Relaxed structures: In0.3125Ga0.6875As/In0.25Al0.75As0.75P0.25 on In0.25Ga0.75As(001)

Each layer is strained to the substrate's lattice, and an alloy is one quasirandom cell.

Bulk In0.25Al0.75As0.75P0.25, strained in its (001) plane (12 Al, 12 As, 4 In and 4 P atoms), relaxed in r2SCAN+rVV10:
32
Lattice="8.1459 0 0 0 8.1459 0 0 0 11.3348" pbc="T T T"
Al 0.043 0.035 0.797
Al 4.026 0.03 0.811
Al 0.01 4.038 0.752
Al 4.062 4.033 0.776
As 6.109 0.012 2.144
P 2.033 0.013 2.151
As 2.011 4.06 2.16
As 6.136 4.061 2.154
Al 1.992 1.99 3.497
Al 6.162 2.023 3.537
Al 6.16 6.125 3.542
Al 1.993 6.157 3.501
P 0.017 1.924 4.831
As 4.064 2.119 4.817
As 4.063 6.033 4.866
P 0.017 6.225 4.872
In 0.008 4.051 6.245
Al 0.044 0.032 6.285
Al 4.064 4.045 6.31
In 4.036 0.031 6.361
P 1.918 0.1 7.763
As 6.229 0.097 7.763
As 2.118 3.976 7.77
As 6.026 3.975 7.769
Al 2.023 1.991 9.205
In 2.027 6.152 9.205
Al 6.114 2.025 9.256
In 6.112 6.117 9.255
As 0.013 2.032 10.653
As 4.053 2.007 10.651
As 0.016 6.116 10.829
As 4.052 6.124 10.829

A superlattice of the two layers (20 Al, 41 As, 15 Ga, 13 In and 7 P atoms), relaxed in r2SCAN:
96
Lattice="8.1459 0 0 0 8.1459 0 0 0 34.4605" pbc="T T T"
In 0.04 4.097 0.663
Ga 4.031 4.101 0.745
In 0.032 8.119 0.67
In 4.043 8.122 0.757
As 6.036 4.165 2.15
As 2.104 4.078 2.288
As 6.136 8.051 2.26
As 2.013 0.002 2.376
Ga 2.043 2.055 3.736
In 6.109 2.063 3.694
Ga 2.04 6.095 3.727
Ga 6.106 6.083 3.67
As 4.099 6.105 5.1
As 8.121 6.09 5.102
As 0.082 2.048 5.213
As 3.995 2.038 5.211
Ga 4.078 4.104 6.542
Ga 4.079 8.111 6.542
Ga 8.142 4.102 6.555
Ga 8.14 8.111 6.554
As 2.042 4.17 7.898
As 2.052 8.044 7.92
As 6.091 0.001 7.983
As 6.105 4.071 7.961
In 2.058 2.049 9.402
Ga 6.088 2.054 9.4
Ga 2.055 6.09 9.378
Ga 6.093 6.093 9.382
As 0.013 6.107 10.726
As 8.047 2.033 10.847
As 4.062 6.022 10.812
As 4.171 2.135 10.935
In 0.002 4.112 12.394
Ga 4.083 4.119 12.386
In 0.009 8.102 12.396
In 4.073 8.112 12.381
As 2.137 4.076 13.918
As 6.016 4.191 13.891
As 2.051 0.007 14.018
As 6.106 8.033 13.97
Ga 2.071 2.063 15.379
In 6.089 2.053 15.387
Ga 2.067 6.091 15.366
Ga 6.086 6.099 15.419
As 0.107 2.044 16.85
As 0.022 6.098 16.765
As 4.058 6.104 16.834
As 3.977 2.043 16.919
Al 0.026 4.095 18.185
Al 0.07 8.121 18.201
Al 4.009 8.124 18.25
Al 4.054 4.096 18.265
As 6.123 8.132 19.55
As 2 4.105 19.63
As 6.153 4.09 19.596
P 2.029 8.116 19.601
Al 1.987 1.987 20.914
Al 6.169 2.017 20.943
Al 6.168 6.133 21.001
Al 1.988 6.161 20.995
As 4.068 2.116 22.236
P 0.015 1.922 22.259
As 4.073 6.036 22.332
P 0.01 6.227 22.347
Al 0.042 0.041 23.735
In 0.004 4.04 23.699
In 4.039 0.043 23.812
Al 4.068 4.035 23.756
P 1.916 0.104 25.211
As 6.232 0.102 25.218
As 2.119 3.973 25.224
As 6.024 3.971 25.228
Al 2.017 1.986 26.661
Al 6.115 2.021 26.714
In 6.114 6.122 26.716
In 2.018 6.156 26.664
As 0.01 2.026 28.116
As 4.052 1.994 28.096
As 0.012 6.12 28.309
As 4.049 6.137 28.289
Al 4.059 4.024 29.535
Al 0.036 0.045 29.622
Al 4.026 0.04 29.623
Al 0.007 4.028 29.556
As 2.033 4.038 30.933
As 6.107 4.043 30.929
P 2.036 0.033 30.973
As 6.098 0.027 30.987
Al 2.008 2.011 32.338
Al 2.006 6.134 32.256
Al 6.132 6.088 32.323
Al 6.134 2.056 32.383
P 0.013 2.032 33.635
P 0.024 6.111 33.564
As 4.056 2.125 33.736
As 4.038 6.024 33.665
